Relaxed surfaces of BaAl2O4 (P-31m)

Miller indices refer to the conventional cell with roughly a = 5.3 Å, c = 8.2 Å. A slab's termination, or an adsorbate's site, needn't be the most stable one. Unless it was free, the lattice is the bulk crystal's, which may come from another functional.

A (0001) slab with F added as an adsorbate (8 Al, 4 Ba, 1 F and 16 O atoms, net moment 1 μB), relaxed in r2SCAN with the first 17 atoms held:
29
Lattice="5.3108 0 0 0 9.1986 0 0 0 24.0989" pbc="T T F"
Ba 5.262 0 7.048
O 3.257 0 8.45
O 0.983 1.664 8.538
O 3.73 2.776 8.464
O 3.73 6.422 8.464
O 0.983 7.534 8.538
O 0.776 4.599 8.632
Al 0.023 3.097 9.04
Al 0.023 6.101 9.04
Al 2.668 1.566 9.064
Al 2.668 7.633 9.064
Ba 0 0 10.799
O 2.655 1.533 10.799
O 0 3.066 10.799
Ba 2.655 4.599 10.799
O 0 6.132 10.799
O 2.655 7.665 10.799
Al 5.297 3.014 12.51
Al 5.263 6.114 12.544
Al 2.605 7.669 12.571
O 4.276 1.629 12.803
O 1.639 6.227 13.048
O 1.854 9.16 13.042
O 1.646 2.96 13.053
O 4.624 4.534 13.13
O 4.207 7.332 13.138
Al 2.608 1.48 13.337
Ba 2.646 4.597 14.681
F 2.846 1.933 15.041

A (0001) slab with F added as an adsorbate (8 Al, 4 Ba, 1 F and 16 O atoms, net moment 1 μB), relaxed in r2SCAN with the first 17 atoms held:
29
Lattice="5.3108 0 0 0 9.1986 0 0 0 24.0989" pbc="T T F"
Ba 5.262 0 7.048
O 3.257 0 8.45
O 0.983 1.664 8.538
O 3.73 2.776 8.464
O 3.73 6.422 8.464
O 0.983 7.534 8.538
O 0.776 4.599 8.632
Al 0.023 3.097 9.04
Al 0.023 6.101 9.04
Al 2.668 1.566 9.064
Al 2.668 7.633 9.064
Ba 0 0 10.799
O 2.655 1.533 10.799
O 0 3.066 10.799
Ba 2.655 4.599 10.799
O 0 6.132 10.799
O 2.655 7.665 10.799
Al 2.63 1.538 12.558
Al 0.006 3.078 12.563
Al 0.006 6.121 12.563
Al 2.63 7.66 12.558
O 1.906 0 12.926
O 4.312 1.72 12.971
O 1.695 2.955 13.048
O 4.534 4.599 12.956
O 1.695 6.244 13.048
O 4.312 7.479 12.971
Ba 2.661 4.599 14.932
F 0.213 4.6 15.63

A (0001) slab (8 Al, 4 Ba and 16 O atoms), relaxed in r2SCAN with the first 17 atoms held:
28
Lattice="5.3108 0 0 0 9.1986 0 0 0 24.0989" pbc="T T F"
Ba 5.262 0 7.048
O 3.257 0 8.45
O 0.983 1.664 8.538
O 3.73 2.776 8.464
O 3.73 6.422 8.464
O 0.983 7.534 8.538
O 0.776 4.599 8.632
Al 0.023 3.097 9.04
Al 0.023 6.101 9.04
Al 2.668 1.566 9.064
Al 2.668 7.633 9.064
Ba 0 0 10.799
O 2.655 1.533 10.799
O 0 3.066 10.799
Ba 2.655 4.599 10.799
O 0 6.132 10.799
O 2.655 7.665 10.799
Al 5.299 3.033 12.535
Al 5.299 6.165 12.535
Al 2.633 1.503 12.559
Al 2.633 7.696 12.559
O 1.881 0 12.967
O 4.236 1.824 13.136
O 1.674 2.935 13.062
O 4.711 4.599 13.147
O 1.674 6.263 13.062
O 4.237 7.375 13.136
Ba 2.705 4.599 14.55

A (0001) slab with F added as an adsorbate (8 Al, 4 Ba, 1 F and 16 O atoms, net moment 1 μB), relaxed in HSE06+D4 with the first 17 atoms held:
29
Lattice="5.3108 0 0 0 9.1986 0 0 0 24.0989" pbc="T T F"
Ba 5.262 0 7.048
O 3.257 0 8.45
O 0.983 1.664 8.538
O 3.73 2.776 8.464
O 3.73 6.422 8.464
O 0.983 7.534 8.538
O 0.776 4.599 8.632
Al 0.023 3.097 9.04
Al 0.023 6.101 9.04
Al 2.668 1.566 9.064
Al 2.668 7.633 9.064
Ba 0 0 10.799
O 2.655 1.533 10.799
O 0 3.066 10.799
Ba 2.655 4.599 10.799
O 0 6.132 10.799
O 2.655 7.665 10.799
Al 2.529 1.527 12.528
Al 0.052 3.217 12.539
Al 5.272 6.195 12.547
Al 2.623 7.688 12.552
O 4.318 1.77 12.776
O 1.883 0.017 12.963
O 4.509 4.643 12.966
O 1.66 6.276 13.031
O 4.272 7.509 13.042
O 1.696 2.977 13.055
Ba 2.667 4.839 14.93
F 0.305 4.69 15.67

A (0001) slab (8 Al, 4 Ba and 16 O atoms), relaxed in HSE06+D4 with the first 17 atoms held:
28
Lattice="5.3108 0 0 0 9.1986 0 0 0 24.0989" pbc="T T F"
Ba 5.262 0 7.048
O 3.257 0 8.45
O 0.983 1.664 8.538
O 3.73 2.776 8.464
O 3.73 6.422 8.464
O 0.983 7.534 8.538
O 0.776 4.599 8.632
Al 0.023 3.097 9.04
Al 0.023 6.101 9.04
Al 2.668 1.566 9.064
Al 2.668 7.633 9.064
Ba 0 0 10.799
O 2.655 1.533 10.799
O 0 3.066 10.799
Ba 2.655 4.599 10.799
O 0 6.132 10.799
O 2.655 7.665 10.799
Al 5.295 3.033 12.526
Al 5.295 6.166 12.526
Al 2.629 1.502 12.55
Al 2.629 7.696 12.55
O 1.877 0 12.951
O 4.229 1.83 13.127
O 1.669 2.937 13.051
O 4.704 4.599 13.134
O 1.669 6.262 13.051
O 4.229 7.368 13.127
Ba 2.704 4.599 14.517
